Relaxed surfaces of Mg3BN3 (P63/mmc)

Miller indices refer to the conventional cell with roughly a = 3.5 Å, c = 16.0 Å. A slab's termination, or an adsorbate's site, needn't be the most stable one. Unless it was free, the lattice is the bulk crystal's, which may come from another functional.

A (10-10) slab with CO added as an adsorbate (12 B, 1 C, 36 Mg, 36 N and 1 O atoms), relaxed in r2SCAN with the first 50 atoms held:
86
Lattice="7.0697 0 0 0 16.0049 0 0 0 22.4834" pbc="T T F"
N 0 12.004 5.941
N 3.535 12.004 5.941
Mg 0 10.032 5.961
Mg 3.535 10.032 5.961
Mg 0 13.975 5.961
Mg 3.535 13.975 5.961
N 1.767 9.224 6.716
N 5.302 9.224 6.716
N 1.767 14.784 6.716
N 5.302 14.784 6.716
B 1.767 0.132 6.892
B 5.302 0.132 6.892
B 1.767 7.87 6.892
B 5.302 7.87 6.892
Mg 1.767 12.004 6.858
Mg 5.302 12.004 6.858
N 1.767 1.43 7.156
N 5.302 1.43 7.156
Mg 1.767 4.001 7.214
Mg 5.302 4.001 7.214
N 1.767 6.573 7.156
N 5.302 6.573 7.156
Mg 0 1.929 8.076
Mg 3.535 1.929 8.076
N 0 4.001 8.053
N 3.535 4.001 8.053
Mg 0 6.074 8.076
Mg 3.535 6.074 8.076
Mg 1.767 9.929 8.829
Mg 5.302 9.929 8.829
Mg 1.767 14.078 8.829
Mg 5.302 14.078 8.829
N 1.767 12.004 8.89
N 5.302 12.004 8.89
N 0 9.332 9.824
N 3.535 9.332 9.824
N 0 14.676 9.824
N 3.535 14.676 9.824
Mg 0 12.004 9.869
Mg 3.535 12.004 9.869
B 0 0 9.992
B 3.535 0 9.992
B 0 8.002 9.992
B 3.535 8.002 9.992
Mg 0 4.001 10.114
Mg 3.535 4.001 10.114
N 0 1.329 10.159
N 3.535 1.329 10.159
N 0 6.673 10.159
N 3.535 6.673 10.159
Mg 1.771 1.923 11.097
N 1.772 4.001 11.089
N 5.298 4.001 11.089
Mg 5.298 6.08 11.099
Mg 5.296 1.93 11.212
Mg 1.773 6.074 11.216
Mg 3.644 9.91 11.905
Mg 6.96 9.91 11.905
Mg 0.108 14.097 11.904
Mg 3.425 14.098 11.904
N 3.535 12.005 11.956
N 7.069 12.004 11.956
N 5.302 9.121 12.722
N 1.766 14.884 12.722
N 1.767 9.519 12.802
Mg 1.767 11.64 12.754
Mg 5.302 12.369 12.755
N 5.301 14.494 12.802
B 1.762 0.15 13.052
Mg 1.707 3.765 13.082
Mg 5.365 4.234 13.082
B 5.311 7.85 13.052
B 1.765 8.228 13.114
B 5.299 15.785 13.113
N 5.291 1.123 13.32
N 1.763 1.487 13.297
N 5.31 6.512 13.296
N 1.773 6.885 13.321
N 3.535 3.988 13.935
Mg 6.973 2.047 14.133
N 0.002 4.001 14.076
Mg 0.097 5.957 14.135
Mg 3.604 1.955 14.246
Mg 3.466 6.057 14.251
C 3.554 3.87 15.305
O 3.491 4.958 15.978

A (10-10) slab with CO added as an adsorbate (12 B, 1 C, 36 Mg, 36 N and 1 O atoms), relaxed in HSE06+D4 with the first 50 atoms held:
86
Lattice="7.0697 0 0 0 16.0049 0 0 0 22.4834" pbc="T T F"
N 0 12.004 5.941
N 3.535 12.004 5.941
Mg 0 10.032 5.961
Mg 3.535 10.032 5.961
Mg 0 13.975 5.961
Mg 3.535 13.975 5.961
N 1.767 9.224 6.716
N 5.302 9.224 6.716
N 1.767 14.784 6.716
N 5.302 14.784 6.716
B 1.767 0.132 6.892
B 5.302 0.132 6.892
B 1.767 7.87 6.892
B 5.302 7.87 6.892
Mg 1.767 12.004 6.858
Mg 5.302 12.004 6.858
N 1.767 1.43 7.156
N 5.302 1.43 7.156
Mg 1.767 4.001 7.214
Mg 5.302 4.001 7.214
N 1.767 6.573 7.156
N 5.302 6.573 7.156
Mg 0 1.929 8.076
Mg 3.535 1.929 8.076
N 0 4.001 8.053
N 3.535 4.001 8.053
Mg 0 6.074 8.076
Mg 3.535 6.074 8.076
Mg 1.767 9.929 8.829
Mg 5.302 9.929 8.829
Mg 1.767 14.078 8.829
Mg 5.302 14.078 8.829
N 1.767 12.004 8.89
N 5.302 12.004 8.89
N 0 9.332 9.824
N 3.535 9.332 9.824
N 0 14.676 9.824
N 3.535 14.676 9.824
Mg 0 12.004 9.869
Mg 3.535 12.004 9.869
B 0 0 9.992
B 3.535 0 9.992
B 0 8.002 9.992
B 3.535 8.002 9.992
Mg 0 4.001 10.114
Mg 3.535 4.001 10.114
N 0 1.329 10.159
N 3.535 1.329 10.159
N 0 6.673 10.159
N 3.535 6.673 10.159
Mg 1.77 1.927 11.08
N 1.772 3.998 11.074
N 5.298 4.004 11.074
Mg 5.299 6.076 11.081
Mg 5.296 1.946 11.197
Mg 1.774 6.059 11.202
Mg 3.648 9.912 11.89
Mg 6.957 9.913 11.889
N 3.535 12.004 11.945
N 7.069 12.004 11.945
Mg 0.111 14.094 11.889
Mg 3.422 14.095 11.89
N 5.303 9.111 12.687
Mg 1.767 11.63 12.719
Mg 5.302 12.378 12.722
N 1.766 14.894 12.687
N 1.767 9.517 12.778
N 5.302 14.495 12.78
B 1.76 0.154 13.023
B 5.313 7.846 13.022
Mg 1.707 3.76 13.061
Mg 5.366 4.242 13.062
B 1.766 8.233 13.106
B 5.301 15.778 13.111
N 5.294 1.113 13.329
N 1.762 1.487 13.275
N 5.313 6.512 13.273
N 1.774 6.893 13.323
N 3.535 3.989 13.905
N 0.003 4.003 14.042
Mg 6.979 2.054 14.116
Mg 0.094 5.953 14.116
Mg 3.598 1.957 14.224
Mg 3.473 6.056 14.233
C 3.557 3.863 15.27
O 3.5 4.944 15.942

A (10-10) slab with H added as an adsorbate (12 B, 1 H, 36 Mg and 36 N atoms), relaxed in r2SCAN with the first 50 atoms held:
85
Lattice="7.0697 0 0 0 16.0049 0 0 0 22.4834" pbc="T T F"
N 0 12.004 5.941
N 3.535 12.004 5.941
Mg 0 10.032 5.961
Mg 3.535 10.032 5.961
Mg 0 13.975 5.961
Mg 3.535 13.975 5.961
N 1.767 9.224 6.716
N 5.302 9.224 6.716
N 1.767 14.784 6.716
N 5.302 14.784 6.716
B 1.767 0.132 6.892
B 5.302 0.132 6.892
B 1.767 7.87 6.892
B 5.302 7.87 6.892
Mg 1.767 12.004 6.858
Mg 5.302 12.004 6.858
N 1.767 1.43 7.156
N 5.302 1.43 7.156
Mg 1.767 4.001 7.214
Mg 5.302 4.001 7.214
N 1.767 6.573 7.156
N 5.302 6.573 7.156
Mg 0 1.929 8.076
Mg 3.535 1.929 8.076
N 0 4.001 8.053
N 3.535 4.001 8.053
Mg 0 6.074 8.076
Mg 3.535 6.074 8.076
Mg 1.767 9.929 8.829
Mg 5.302 9.929 8.829
Mg 1.767 14.078 8.829
Mg 5.302 14.078 8.829
N 1.767 12.004 8.89
N 5.302 12.004 8.89
N 0 9.332 9.824
N 3.535 9.332 9.824
N 0 14.676 9.824
N 3.535 14.676 9.824
Mg 0 12.004 9.869
Mg 3.535 12.004 9.869
B 0 0 9.992
B 3.535 0 9.992
B 0 8.002 9.992
B 3.535 8.002 9.992
Mg 0 4.001 10.114
Mg 3.535 4.001 10.114
N 0 1.329 10.159
N 3.535 1.329 10.159
N 0 6.673 10.159
N 3.535 6.673 10.159
Mg 1.77 1.933 11.092
N 1.757 4.01 11.134
N 5.313 3.993 11.134
Mg 5.3 6.071 11.092
Mg 5.291 1.922 11.18
Mg 1.778 6.081 11.181
Mg 3.643 9.916 11.9
Mg 6.961 9.913 11.904
Mg 0.109 14.092 11.904
Mg 3.427 14.089 11.9
N 0 12.003 11.959
N 3.535 12.003 11.957
N 5.299 9.125 12.727
N 1.771 14.881 12.727
N 1.77 9.522 12.805
Mg 1.768 11.647 12.765
Mg 5.302 12.356 12.764
N 5.3 14.483 12.805
B 1.781 0.148 13.038
B 5.29 7.853 13.039
B 1.781 8.226 13.077
B 5.289 15.778 13.078
Mg 1.831 3.791 13.153
Mg 5.24 4.224 13.153
N 1.791 6.873 13.248
N 5.279 1.126 13.25
N 1.777 1.495 13.262
N 5.294 6.506 13.263
Mg 6.984 1.936 14.009
Mg 0.086 6.075 14.027
Mg 3.625 2.029 14.145
N 0 4.003 14.139
N 3.536 4.003 14.165
Mg 3.445 5.979 14.157
H 0.002 4.002 15.166

A (10-10) slab with H added as an adsorbate (12 B, 1 H, 36 Mg and 36 N atoms, net moment 1 μB), relaxed in HSE06+D4 with the first 50 atoms held:
85
Lattice="7.0697 0 0 0 16.0049 0 0 0 22.4834" pbc="T T F"
N 0 12.004 5.941
N 3.535 12.004 5.941
Mg 0 10.032 5.961
Mg 3.535 10.032 5.961
Mg 0 13.975 5.961
Mg 3.535 13.975 5.961
N 1.767 9.224 6.716
N 5.302 9.224 6.716
N 1.767 14.784 6.716
N 5.302 14.784 6.716
B 1.767 0.132 6.892
B 5.302 0.132 6.892
B 1.767 7.87 6.892
B 5.302 7.87 6.892
Mg 1.767 12.004 6.858
Mg 5.302 12.004 6.858
N 1.767 1.43 7.156
N 5.302 1.43 7.156
Mg 1.767 4.001 7.214
Mg 5.302 4.001 7.214
N 1.767 6.573 7.156
N 5.302 6.573 7.156
Mg 0 1.929 8.076
Mg 3.535 1.929 8.076
N 0 4.001 8.053
N 3.535 4.001 8.053
Mg 0 6.074 8.076
Mg 3.535 6.074 8.076
Mg 1.767 9.929 8.829
Mg 5.302 9.929 8.829
Mg 1.767 14.078 8.829
Mg 5.302 14.078 8.829
N 1.767 12.004 8.89
N 5.302 12.004 8.89
N 0 9.332 9.824
N 3.535 9.332 9.824
N 0 14.676 9.824
N 3.535 14.676 9.824
Mg 0 12.004 9.869
Mg 3.535 12.004 9.869
B 0 0 9.992
B 3.535 0 9.992
B 0 8.002 9.992
B 3.535 8.002 9.992
Mg 0 4.001 10.114
Mg 3.535 4.001 10.114
N 0 1.329 10.159
N 3.535 1.329 10.159
N 0 6.673 10.159
N 3.535 6.673 10.159
Mg 1.769 1.941 11.074
N 1.756 4.011 11.107
N 5.314 3.992 11.107
Mg 5.301 6.061 11.074
Mg 5.292 1.929 11.163
Mg 1.778 6.074 11.163
Mg 3.648 9.918 11.885
Mg 6.956 9.914 11.889
N 0 12.003 11.947
N 3.535 12.003 11.945
Mg 0.114 14.093 11.889
Mg 3.421 14.09 11.885
N 5.299 9.115 12.689
Mg 1.768 11.632 12.723
Mg 5.302 12.375 12.724
N 1.771 14.891 12.691
N 1.77 9.514 12.765
N 5.3 14.493 12.766
B 1.78 0.155 12.996
B 5.29 7.846 12.996
B 1.781 8.22 13.032
B 5.289 15.786 13.032
Mg 1.829 3.786 13.117
Mg 5.241 4.219 13.117
N 5.28 1.131 13.2
N 1.775 1.5 13.214
N 5.296 6.502 13.214
N 1.789 6.87 13.198
Mg 6.984 1.932 13.971
Mg 0.086 6.072 13.978
Mg 3.624 2.029 14.105
N 0 4.001 14.088
N 3.535 4.001 14.103
Mg 3.446 5.973 14.108
H 0.001 4.001 15.114

A (10-10) slab (8 B, 24 Mg and 24 N atoms), relaxed in r2SCAN:
56
Lattice="3.5337 0 0 0 16.0188 0 0 0 25.541" pbc="T T F"
Mg 0 10.043 7.232
N 0 12.014 7.206
Mg 0 13.985 7.232
N 1.767 9.233 7.995
N 1.767 14.795 7.995
B 1.767 0.133 8.142
B 1.767 7.876 8.142
Mg 1.767 12.014 8.126
N 1.767 1.437 8.375
Mg 1.767 4.005 8.438
N 1.767 6.573 8.375
Mg 0 1.935 9.296
N 0 4.005 9.281
Mg 0 6.075 9.296
Mg 1.767 9.944 10.107
Mg 1.767 14.084 10.107
N 1.767 12.014 10.155
N 0 9.331 11.121
N 0 14.698 11.121
B 0 0.015 11.243
B 0 7.995 11.243
Mg 0 12.014 11.154
Mg 0 4.005 11.343
N 0 1.347 11.369
N 0 6.662 11.369
N 1.767 4.005 12.341
Mg 1.767 1.958 12.365
Mg 1.767 6.051 12.365
Mg 0 9.967 13.176
N 0 12.014 13.2
Mg 0 14.061 13.176
N 1.767 9.356 14.172
Mg 1.767 12.014 14.198
N 1.767 14.672 14.172
B 1.767 8.024 14.298
B 1.767 16.004 14.298
N 1.767 1.321 14.42
Mg 1.767 4.005 14.387
N 1.767 6.688 14.42
Mg 0 1.934 15.435
N 0 4.005 15.386
Mg 0 6.075 15.435
Mg 1.767 9.944 16.245
Mg 1.767 14.084 16.245
N 1.767 12.014 16.26
Mg 0 12.014 17.103
N 0 9.446 17.166
N 0 14.582 17.166
Mg 0 4.005 17.415
B 0 8.143 17.399
B 0 15.885 17.399
N 0 1.224 17.546
N 0 6.786 17.546
Mg 1.767 2.034 18.309
N 1.767 4.005 18.336
Mg 1.767 5.975 18.309

A (21-30) slab (18 B, 54 Mg and 54 N atoms), relaxed in r2SCAN:
126
Lattice="9.3493 0 0 0 16.0188 0 0 0 24.3445" pbc="T T F"
N 0.711 12.014 7.143
Mg 0.712 10.03 7.221
Mg 0.712 13.998 7.221
B 2.716 0.014 7.548
B 2.716 7.996 7.548
N 2.843 1.349 7.648
Mg 2.797 4.005 7.647
N 2.843 6.66 7.648
N 2.569 9.332 7.573
Mg 2.632 12.014 7.592
N 2.569 14.696 7.573
N 4.742 4.005 8.009
Mg 4.672 2.041 8.081
Mg 4.672 5.968 8.081
Mg 6.697 10.064 8.442
N 6.673 12.014 8.411
Mg 6.697 13.964 8.442
N 8.6 9.256 8.528
N 8.6 14.772 8.528
Mg 8.678 12.014 8.614
B 8.663 0.11 8.661
B 8.663 7.9 8.661
N 8.748 1.416 8.87
Mg 8.748 4.005 8.919
N 8.748 6.594 8.87
Mg 1.405 1.913 9.038
N 1.373 4.005 9.015
Mg 1.405 6.097 9.038
Mg 3.304 9.936 9.411
N 3.339 12.014 9.442
Mg 3.304 14.092 9.411
N 5.317 9.339 9.827
N 5.317 14.689 9.827
B 5.366 0.008 9.863
N 5.419 1.344 9.91
Mg 5.402 4.005 9.938
N 5.419 6.665 9.91
B 5.366 8.001 9.863
Mg 5.297 12.014 9.892
Mg 7.4 1.952 10.335
N 7.375 4.005 10.342
Mg 7.4 6.058 10.335
Mg 9.328 9.943 10.516
N 9.341 12.014 10.542
Mg 9.328 14.085 10.516
B 2.01 0.013 11.006
N 2.054 1.351 11.041
Mg 2.043 4.005 10.987
N 2.054 6.658 11.041
B 2.01 7.996 11.006
N 1.967 9.337 10.981
Mg 1.982 12.014 10.968
N 1.967 14.691 10.981
Mg 4.041 1.959 11.449
N 4.034 4.005 11.441
Mg 4.041 6.05 11.449
Mg 5.973 9.97 11.792
N 5.972 12.014 11.817
Mg 5.973 14.058 11.792
N 7.989 9.344 12.059
Mg 7.996 12.014 12.068
N 7.989 14.684 12.059
B 8.014 0 12.172
B 8.014 8.009 12.172
N 8.038 1.335 12.286
Mg 8.031 4.005 12.276
N 8.038 6.675 12.286
N 0.706 4.005 12.527
Mg 0.705 1.96 12.552
Mg 0.705 6.049 12.552
Mg 2.637 9.969 12.896
N 2.644 12.014 12.903
Mg 2.637 14.06 12.896
B 4.668 8.022 13.339
N 4.624 9.361 13.304
N 4.624 14.667 13.304
B 4.668 16.006 13.339
N 4.711 1.327 13.364
Mg 4.696 4.005 13.376
N 4.711 6.682 13.364
Mg 4.635 12.014 13.357
Mg 6.699 1.934 13.828
N 6.686 4.005 13.802
Mg 6.699 6.076 13.828
Mg 8.627 9.961 14.009
N 8.652 12.014 14.002
Mg 8.627 14.067 14.009
N 1.259 9.354 14.435
Mg 1.276 12.014 14.407
N 1.259 14.674 14.435
N 1.361 1.329 14.517
Mg 1.381 4.005 14.452
N 1.361 6.68 14.517
B 1.312 8.018 14.481
B 1.312 16.011 14.481
Mg 3.374 1.927 14.934
N 3.339 4.005 14.902
Mg 3.374 6.083 14.934
Mg 5.274 9.922 15.306
N 5.305 12.014 15.33
Mg 5.274 14.106 15.306
Mg 7.279 12.014 15.426
N 7.279 9.425 15.474
N 7.279 14.603 15.474
Mg 7.35 4.005 15.731
B 7.365 8.119 15.684
B 7.365 15.909 15.684
N 7.428 1.247 15.816
N 7.428 6.763 15.816
Mg 9.331 2.054 15.903
N 0.005 4.005 15.933
Mg 9.331 5.955 15.903
Mg 2.006 10.051 16.264
N 1.936 12.014 16.335
Mg 2.006 13.978 16.264
N 3.836 9.359 16.697
Mg 3.881 12.014 16.697
N 3.836 14.669 16.697
N 4.11 1.323 16.771
Mg 4.046 4.005 16.752
N 4.11 6.687 16.771
B 3.962 8.023 16.797
B 3.962 16.005 16.797
Mg 5.966 2.02 17.123
Mg 5.966 5.989 17.123
N 5.968 4.005 17.202

A (10-10) slab (12 B, 36 Mg and 36 N atoms), relaxed in r2SCAN with the first 28 atoms held:
84
Lattice="3.5337 0 0 0 16.0188 0 0 0 31.6616" pbc="T T F"
Mg 0 9.978 13.281
N 0 12.014 13.281
Mg 0 14.05 13.281
B 1.767 0 14.301
N 1.767 1.336 14.301
Mg 1.767 4.005 14.301
N 1.767 6.673 14.301
B 1.767 8.009 14.301
N 1.767 9.346 14.301
Mg 1.767 12.014 14.301
N 1.767 14.682 14.301
Mg 0 1.968 15.321
N 0 4.005 15.321
Mg 0 6.041 15.321
Mg 1.767 9.978 16.341
N 1.767 12.014 16.341
Mg 1.767 14.05 16.341
B 0 0 17.361
N 0 1.336 17.361
Mg 0 4.005 17.361
N 0 6.673 17.361
B 0 8.009 17.361
N 0 9.346 17.361
Mg 0 12.014 17.361
N 0 14.682 17.361
Mg 1.767 1.968 18.381
N 1.767 4.005 18.381
Mg 1.767 6.041 18.381
Mg 0 10.049 7.303
N 0 12.014 7.278
Mg 0 13.979 7.303
N 1.767 9.246 8.071
N 1.767 14.782 8.071
B 1.767 0.126 8.154
B 1.767 7.883 8.154
Mg 1.767 12.014 8.202
N 1.767 1.439 8.314
N 1.767 6.57 8.314
Mg 1.767 4.005 8.368
Mg 0 1.935 9.23
N 0 4.005 9.209
Mg 0 6.074 9.23
Mg 1.767 9.95 10.186
N 1.767 12.014 10.231
Mg 1.767 14.078 10.186
N 0 9.34 11.216
Mg 0 12.014 11.237
N 0 14.689 11.216
B 0 0.011 11.252
N 0 1.348 11.29
Mg 0 4.005 11.266
N 0 6.661 11.29
B 0 7.998 11.252
Mg 1.767 1.96 12.274
N 1.767 4.005 12.26
Mg 1.767 6.05 12.274
Mg 0 9.969 19.388
N 0 12.014 19.402
Mg 0 14.059 19.388
N 1.767 1.33 20.445
Mg 1.767 4.005 20.424
N 1.767 6.679 20.445
B 1.767 8.02 20.41
N 1.767 9.357 20.371
Mg 1.767 12.014 20.395
N 1.767 14.671 20.371
B 1.767 16.008 20.41
N 0 4.005 21.43
Mg 0 1.941 21.476
Mg 0 6.069 21.476
Mg 1.767 9.944 22.431
Mg 1.767 14.084 22.431
N 1.767 12.014 22.452
N 0 9.449 23.347
Mg 0 12.014 23.294
N 0 14.579 23.347
Mg 0 4.005 23.46
B 0 8.136 23.508
B 0 15.893 23.508
N 0 1.236 23.591
N 0 6.773 23.591
Mg 1.767 2.04 24.359
N 1.767 4.005 24.383
Mg 1.767 5.97 24.359

A (10-12) slab (8 B, 24 Mg and 24 N atoms), relaxed in r2SCAN:
56
Lattice="3.5349 0 0 0 17.1368 0 0 0 25.7571" pbc="T T F"
Mg 0.941 1.757 7.288
N 2.708 0.796 7.408
Mg 3.135 4.424 7.427
N 1.363 3.675 7.971
B 2.278 16.951 8.215
N 3.175 6.295 8.326
B 3.331 7.611 8.527
Mg 1.742 10.061 8.52
N 3.506 8.9 8.853
Mg 1.407 5.533 9.096
N 1.779 11.93 9.09
N 1.89 16.184 9.248
Mg 1.806 13.934 9.555
Mg 1.821 2.653 9.889
Mg 0.011 11.724 10.027
Mg 0.164 0.023 10.153
N 0.056 2.132 10.789
N 0.037 13.806 10.872
N 1.742 5.061 11.104
Mg 0.015 8.767 11.085
B 1.776 6.361 11.476
B 0.046 14.99 11.465
Mg 0.001 4.034 11.768
N 1.783 7.666 11.769
N 0.042 10.616 11.885
N 0.069 16.205 12.029
Mg 0.063 12.543 12.555
Mg 0.043 1.282 12.759
Mg 1.811 10.431 12.911
Mg 1.831 16.307 13.115
N 1.836 12.645 13.641
N 1.81 1.097 13.785
N 0.016 4.046 13.901
Mg 1.769 7.679 13.902
B 0.009 5.352 14.194
B 1.813 13.859 14.205
Mg 1.782 2.946 14.585
N 3.51 6.652 14.566
N 1.805 15.044 14.798
N 1.823 9.581 14.881
Mg 1.931 11.689 15.517
Mg 1.779 17.126 15.643
Mg 0.054 9.06 15.781
Mg 0.039 14.915 16.115
N 0.122 12.666 16.422
Mg 3.175 6.179 16.574
N 0.012 16.919 16.58
N 1.739 2.813 16.817
Mg 3.51 1.651 17.15
B 1.564 4.101 17.143
N 1.408 5.418 17.344
B 0.51 11.898 17.455
N 3.131 8.038 17.699
Mg 1.367 7.288 18.243
N 0.941 10.917 18.262
Mg 2.708 9.956 18.382

A (0001) slab (2 B, 6 Mg and 6 N atoms), relaxed in r2SCAN with the first 6 atoms held:
14
Lattice="3.5349 0 0 -1.7675 3.0613 0 0 0 28.2875" pbc="T T F"
Mg 0 2.041 11.087
Mg 0 0 13.125
N 0 2.041 13.125
Mg 0 2.041 15.163
N 0 0 15.787
B 0 0 17.126
Mg 1.767 1.02 7.154
N 0 0 7.71
B 0 0 9.07
N 0 0 10.396
N 0 0 18.455
Mg 1.767 1.02 19.158
N 1.767 1.02 21.205
Mg 0 0 21.5

A (1 0 -1 10) slab (16 B, 48 Mg and 48 N atoms), relaxed in r2SCAN with the first 58 atoms held:
112
Lattice="3.5349 0 0 0 34.545 0 0 0 28.504" pbc="T T F"
Mg 0 10.988 11.415
Mg 1.767 28.26 11.415
Mg 1.767 23.699 11.5
N 0 4.328 11.893
N 1.767 21.601 11.893
N 0 27.356 11.888
Mg 1.767 5.522 11.973
B 1.767 0.995 12.124
B 0 18.268 12.124
Mg 1.767 31.013 12.276
N 0 9.179 12.361
N 1.767 14.934 12.356
N 0 32.207 12.356
Mg 1.767 12.836 12.749
Mg 1.767 8.275 12.834
Mg 0 25.547 12.834
Mg 0 20.986 12.919
N 1.767 1.616 13.311
N 0 18.888 13.311
N 1.767 24.643 13.306
Mg 0 2.809 13.391
B 1.767 15.555 13.543
B 0 32.827 13.543
Mg 0 28.3 13.694
N 1.767 6.466 13.779
N 0 12.221 13.774
N 1.767 29.494 13.774
Mg 0 10.123 14.167
Mg 0 5.562 14.252
Mg 1.767 18.273 14.337
Mg 1.767 22.834 14.252
N 1.767 16.175 14.73
N 0 21.93 14.725
N 0 33.448 14.73
Mg 1.767 0.096 14.81
B 0 12.842 14.961
B 1.767 30.114 14.961
Mg 1.767 25.587 15.113
N 0 3.753 15.198
N 1.767 9.508 15.193
N 0 26.781 15.193
Mg 1.767 7.411 15.585
Mg 1.767 2.849 15.67
Mg 0 20.122 15.67
Mg 0 15.56 15.755
N 0 13.462 16.148
N 1.767 19.217 16.143
N 1.767 30.735 16.148
Mg 0 31.928 16.228
B 1.767 10.129 16.38
B 0 27.401 16.38
Mg 0 22.874 16.531
N 1.767 1.04 16.616
N 0 6.795 16.611
N 1.767 24.068 16.611
Mg 0 4.698 17.004
Mg 0 0.136 17.089
Mg 1.767 17.409 17.089
Mg 0 0.552 7.001
N 1.767 0.686 7.631
Mg 0 4.482 8.338
N 1.767 5.43 8.313
N 0 22.772 8.409
Mg 1.767 33.264 8.457
Mg 0 20.937 8.807
N 0 32.67 9.043
B 1.767 6.283 9.317
Mg 1.767 1.699 9.388
B 0 23.566 9.424
N 0 2.904 9.622
N 1.767 20.116 9.647
Mg 0 30.762 9.752
Mg 1.767 18.144 10.087
Mg 0 26.321 10.201
N 1.767 7.086 10.418
N 0 24.387 10.549
N 1.767 30.012 10.471
Mg 0 8.098 10.669
B 0 3.596 10.764
B 1.767 20.885 10.766
Mg 0 33.652 10.82
N 1.767 0.33 10.972
N 0 17.529 10.984
N 1.767 11.762 11.112
Mg 0 15.452 11.467
Mg 1.767 12.944 17.037
N 0 16.635 17.392
N 1.767 10.868 17.52
N 0 28.066 17.532
B 0 7.511 17.738
B 1.767 24.8 17.74
Mg 1.767 29.289 17.684
Mg 1.767 20.298 17.835
N 1.767 4.01 17.955
N 0 32.93 18.033
N 0 21.31 18.086
Mg 1.767 2.075 18.303
Mg 0 10.253 18.417
Mg 1.767 32.18 18.752
N 0 8.28 18.857
N 1.767 25.492 18.882
B 1.767 4.831 19.08
Mg 0 26.697 19.116
B 0 22.114 19.187
N 1.767 30.271 19.461
Mg 1.767 7.459 19.697
Mg 0 29.677 20.047
N 1.767 5.625 20.095
N 0 22.966 20.191
Mg 1.767 23.914 20.166
N 0 27.71 20.873
Mg 1.767 27.844 21.503

A (21-32) slab (18 B, 54 Mg and 54 N atoms), relaxed in r2SCAN:
126
Lattice="9.3525 0 0 -2.6721 16.1721 0 0 0 24.6265" pbc="T T F"
Mg 3.124 2.198 7.426
Mg 0.147 4.099 7.547
N 5.12 1.864 7.552
N 2.123 3.875 7.637
B 5.821 0.714 7.653
N 0.087 6.231 7.715
B -0.061 7.576 7.799
Mg 7.479 9.978 7.791
Mg 2.072 5.837 7.907
N -1.897 11.958 7.922
N -0.193 8.881 8.007
N 4.002 15.949 8.066
Mg -2.001 13.908 8.205
Mg 5.886 3.69 8.396
Mg 0.01 12.228 8.391
Mg 7.83 1.465 8.63
N 7.924 3.533 8.677
N -0.073 14.405 8.704
N 6.001 6.335 8.815
B 5.953 7.666 8.791
Mg 4.067 9.972 8.836
N 5.921 9.022 8.862
B -0.015 15.73 8.851
N 4.026 11.946 8.987
Mg 3.994 14.023 9.014
N 2.665 0.889 9.069
Mg 7.923 5.711 9.077
Mg 6.002 11.921 9.387
Mg 2.655 3.801 9.638
Mg 4.565 1.551 9.697
Mg 0.702 9.585 9.737
N 6.071 14.329 9.782
N 2.699 6.211 9.875
N 4.634 3.587 9.983
B 2.707 7.553 9.954
N 2.707 8.886 10.043
N 0.721 11.622 10.147
B 6.059 15.634 10.069
Mg 4.726 5.612 10.247
N 8.722 0.777 10.361
Mg 2.719 11.813 10.508
Mg 0.64 13.662 10.559
Mg 1.379 1.395 10.685
Mg 8.645 3.341 10.668
Mg 6.655 9.408 10.886
N 2.671 14.168 10.88
N 1.279 3.43 11.044
N -0.727 6.127 11.067
B 2.661 15.478 11.134
B -0.696 7.468 11.173
Mg 1.249 5.464 11.34
N -0.655 8.801 11.311
N 6.703 11.425 11.26
N 5.324 0.62 11.413
Mg -0.642 11.264 11.648
Mg 6.711 13.44 11.621
Mg 7.295 1.168 11.918
Mg 5.335 3.359 11.877
Mg 3.298 9.293 12.072
N -0.686 14.02 12.141
N 7.335 3.201 12.203
N 5.366 5.917 12.271
B 5.344 7.258 12.313
B -0.668 15.344 12.313
N 5.322 8.599 12.356
N 3.353 11.315 12.423
N 2.022 0.497 12.485
Mg 7.39 5.224 12.555
Mg 5.353 11.157 12.749
Mg 3.394 13.349 12.708
Mg 3.977 1.077 13.006
Mg 1.978 3.252 12.979
N 5.364 13.896 13.214
N 1.991 5.716 13.316
Mg 0.087 9.052 13.286
N 3.985 3.092 13.366
B 2.032 7.049 13.453
B 5.356 15.211 13.493
N 2.063 8.389 13.559
N 0.057 11.086 13.583
N 8.018 0.349 13.747
Mg 4.034 5.109 13.74
Mg -0.042 13.121 13.942
Mg 2.044 11.175 13.959
Mg 0.697 0.854 14.067
Mg 7.969 2.703 14.118
N 1.967 13.739 14.265
Mg 5.962 8.904 14.38
N 0.615 2.894 14.48
N 7.982 5.63 14.583
N 6.054 10.929 14.644
B 1.957 15.054 14.557
B 7.982 6.963 14.673
N 4.617 0.187 14.845
N -1.363 8.305 14.751
Mg 0.634 4.932 14.89
Mg 6.124 12.966 14.93
Mg -1.319 10.715 14.988
Mg 4.687 2.596 15.24
Mg 2.766 8.806 15.55
Mg 6.694 0.493 15.613
N 6.662 2.571 15.64
N -1.329 13.627 15.558
Mg 6.622 4.544 15.791
N 4.768 5.494 15.764
B 4.735 6.851 15.835
N 4.687 8.181 15.811
B -1.321 14.958 15.776
N 1.409 0.112 15.922
N 2.765 10.983 15.949
Mg 2.859 13.051 15.997
Mg 1.326 2.288 16.236
Mg 4.802 10.827 16.23
Mg 3.337 0.608 16.422
N 1.529 5.636 16.62
N 4.015 14.74 16.56
N 3.233 2.558 16.704
Mg -0.736 8.679 16.72
Mg 3.21 4.538 16.836
B 1.397 6.941 16.827
N 1.249 8.285 16.912
N -0.787 10.642 16.989
B 4.867 13.802 16.973
Mg 1.189 10.417 17.079
N 5.568 12.653 17.075
Mg -1.787 12.318 17.201
